Relaxed structures: P-6m2 TaN(10-11) on P-421m BaSe3(100)

6 cells of TaN(10-11) on 2 of BaSe3(100), with [10-1-2] along [010]; the film is strained by −3.8% and −4.8% in the plane and +2.6% along its normal. The learned potential PET-MAD placed the film on the substrate, for up to three pairs of terminations. DFT then relaxed up to 6 Å on each side of the interface, with the rest of the substrate held and the rest of the film rigid, and the same atoms of each slab alone.

The interface (14 Ba, 42 N, 42 Se and 42 Ta atoms), relaxed in r2SCAN+rVV10:
140
Lattice="0 7.3075 0 -8.4572 0 0 0 0 53.76" pbc="T T F"
Se -6.35 2.006 7.134
Se -2.121 2.006 7.134
Se -7.679 3.45 8.433
Se -3.45 3.45 8.433
Ba -8.434 0.088 8.836
Ba -4.206 0.088 8.836
Se -6.377 4.957 9.829
Se -2.148 4.957 9.829
Se -6.284 1.46 10.915
Se -2.055 1.46 10.915
Ba -8.441 3.712 12.23
Ba -4.212 3.712 12.23
Se -4.962 0.042 12.312
Se -0.733 0.042 12.312
Se -6.285 5.91 13.656
Se -2.056 5.91 13.656
Se -6.401 2.256 14.515
Se -2.172 2.256 14.515
Ba -4.229 0 15.912
Ba 0 0 15.912
Se -7.733 3.654 15.912
Se -3.504 3.654 15.912
Se -6.401 5.051 17.31
Se -2.172 5.051 17.31
Se -6.285 1.397 18.169
Se -2.056 1.397 18.169
Se -4.953 0 19.566
Se -0.724 0 19.566
Ba -4.229 3.654 19.566
Ba 0 3.654 19.566
Se -6.285 5.91 20.963
Se -2.056 5.91 20.963
Se -6.401 2.256 21.822
Se -2.172 2.256 21.822
Ba -4.229 0 23.22
Ba 0 0 23.22
Se -7.733 3.654 23.22
Se -3.504 3.654 23.22
Se -6.401 5.051 24.617
Se -2.172 5.051 24.617
Se -6.285 1.397 25.476
Se -2.056 1.397 25.476
Se -4.969 7.283 26.836
Se -0.767 7.258 26.823
Ba -4.224 3.613 26.95
Ba -0.026 3.624 26.95
Se -6.208 5.907 28.362
Se -2.021 5.879 28.351
Se -6.362 2.675 29.19
Se -2.204 2.726 29.309
Ba -0.025 0.592 30.026
Ba -4.242 0.543 30.196
Se -1.716 6.385 32.425
Se -5.152 2.947 32.506
Se -0.084 2.974 32.501
Se -6.644 6.524 32.481
Ta -6.875 2.454 34.491
Ta -8.306 6.091 34.507
Ta -4.062 2.491 34.634
Ta -1.238 2.488 34.601
Ta -5.474 6.134 34.62
Ta -2.671 6.144 34.637
N -8.295 0.858 35.049
N -5.474 0.888 35.087
N -2.66 0.898 35.092
N -6.891 4.52 35.065
N -1.249 4.542 35.098
N -4.06 4.559 35.112
Ta -6.892 0.421 36.598
Ta -4.069 0.42 36.633
Ta -1.244 0.415 36.614
Ta -8.293 4.069 36.603
Ta -5.479 4.065 36.619
Ta -2.655 4.072 36.638
N -6.889 2.498 36.986
N -4.07 2.507 36.99
N -1.24 2.499 36.982
N -8.293 6.154 36.973
N -5.485 6.155 36.97
N -2.655 6.162 36.989
Ta -8.294 2.016 38.582
Ta -5.481 2.017 38.587
Ta -2.655 2.016 38.593
Ta -6.888 5.672 38.579
Ta -4.069 5.671 38.593
Ta -1.244 5.672 38.585
N -6.887 0.451 38.922
N -4.069 0.452 38.925
N -1.247 0.452 38.924
N -8.294 4.106 38.923
N -5.479 4.107 38.924
N -2.657 4.107 38.926
Ta -6.886 3.615 40.545
Ta -4.067 3.615 40.545
Ta -1.248 3.615 40.545
Ta -8.296 7.269 40.545
Ta -5.477 7.269 40.545
Ta -2.658 7.269 40.545
N -8.296 2.051 40.881
N -5.477 2.051 40.881
N -2.658 2.051 40.881
N -6.886 5.705 40.881
N -4.067 5.705 40.881
N -1.248 5.705 40.881
Ta -6.886 1.563 42.492
Ta -4.067 1.563 42.492
Ta -1.248 1.563 42.492
Ta -8.296 5.217 42.492
Ta -5.477 5.217 42.492
Ta -2.658 5.217 42.492
N -8.297 0.004 42.8
N -5.478 0.004 42.8
N -2.659 0.004 42.8
N -6.888 3.658 42.8
N -4.069 3.658 42.8
N -1.249 3.658 42.8
Ta -8.296 3.164 44.441
Ta -5.477 3.164 44.441
Ta -2.658 3.164 44.441
Ta -6.886 6.818 44.441
Ta -4.067 6.818 44.441
Ta -1.248 6.818 44.441
N -6.886 1.599 44.749
N -4.067 1.599 44.749
N -1.248 1.599 44.749
N -8.296 5.253 44.749
N -5.477 5.253 44.749
N -2.658 5.253 44.749
Ta -8.293 1.086 46.378
Ta -5.474 1.086 46.378
Ta -2.655 1.086 46.378
Ta -6.883 4.74 46.378
Ta -4.064 4.74 46.378
Ta -1.245 4.74 46.378
N -8.297 3.234 46.632
N -5.478 3.234 46.632
N -2.659 3.234 46.632
N -6.887 6.887 46.632
N -4.068 6.887 46.632
N -1.249 6.887 46.632

The strained slab of P-6m2 TaN(10-11) alone (42 N and 42 Ta atoms), relaxed in r2SCAN+rVV10:
84
Lattice="0 7.3075 0 -8.4572 0 0 0 0 25.6" pbc="T T F"
Ta -6.886 2.498 6.746
Ta -4.067 2.498 6.746
Ta -1.248 2.498 6.746
Ta -8.296 6.152 6.746
Ta -5.477 6.152 6.746
Ta -2.658 6.152 6.746
N -8.296 0.881 7.183
N -5.477 0.881 7.183
N -2.658 0.881 7.183
N -6.887 4.535 7.184
N -4.068 4.535 7.183
N -1.248 4.535 7.183
Ta -6.887 0.42 8.744
Ta -4.068 0.42 8.744
Ta -1.249 0.42 8.744
Ta -8.296 4.074 8.744
Ta -5.477 4.074 8.744
Ta -2.658 4.074 8.744
N -6.887 2.507 9.068
N -4.068 2.507 9.068
N -1.248 2.507 9.068
N -8.296 6.161 9.068
N -5.477 6.161 9.068
N -2.658 6.161 9.068
Ta -8.296 2.031 10.705
Ta -5.477 2.031 10.705
Ta -2.658 2.031 10.705
Ta -6.887 5.685 10.705
Ta -4.068 5.685 10.705
Ta -1.248 5.685 10.705
N -6.887 0.463 11.033
N -4.068 0.463 11.033
N -1.249 0.463 11.033
N -8.296 4.117 11.033
N -5.477 4.117 11.033
N -2.658 4.117 11.033
Ta -6.887 3.63 12.664
Ta -4.068 3.63 12.664
Ta -1.248 3.63 12.664
Ta -8.296 7.283 12.664
Ta -5.477 7.283 12.664
Ta -2.658 7.283 12.664
N -8.296 2.065 12.999
N -5.477 2.065 12.999
N -2.658 2.065 12.999
N -6.887 5.719 12.999
N -4.068 5.719 12.999
N -1.249 5.719 12.999
Ta -6.886 1.578 14.611
Ta -4.067 1.578 14.611
Ta -1.248 1.578 14.611
Ta -8.296 5.231 14.611
Ta -5.477 5.231 14.611
Ta -2.658 5.231 14.611
N -8.297 0.019 14.919
N -5.478 0.019 14.919
N -2.659 0.019 14.919
N -6.888 3.672 14.919
N -4.069 3.672 14.919
N -1.25 3.672 14.919
Ta -8.296 3.179 16.559
Ta -5.477 3.179 16.559
Ta -2.658 3.179 16.559
Ta -6.887 6.833 16.559
Ta -4.068 6.833 16.559
Ta -1.249 6.833 16.559
N -6.886 1.614 16.868
N -4.067 1.614 16.868
N -1.248 1.614 16.868
N -8.296 5.267 16.868
N -5.477 5.267 16.868
N -2.658 5.267 16.868
Ta -8.293 1.101 18.497
Ta -5.474 1.101 18.497
Ta -2.655 1.101 18.497
Ta -6.883 4.754 18.497
Ta -4.064 4.754 18.497
Ta -1.245 4.754 18.497
N -8.297 3.248 18.751
N -5.478 3.248 18.751
N -2.659 3.248 18.751
N -6.888 6.902 18.751
N -4.069 6.902 18.751
N -1.25 6.902 18.751
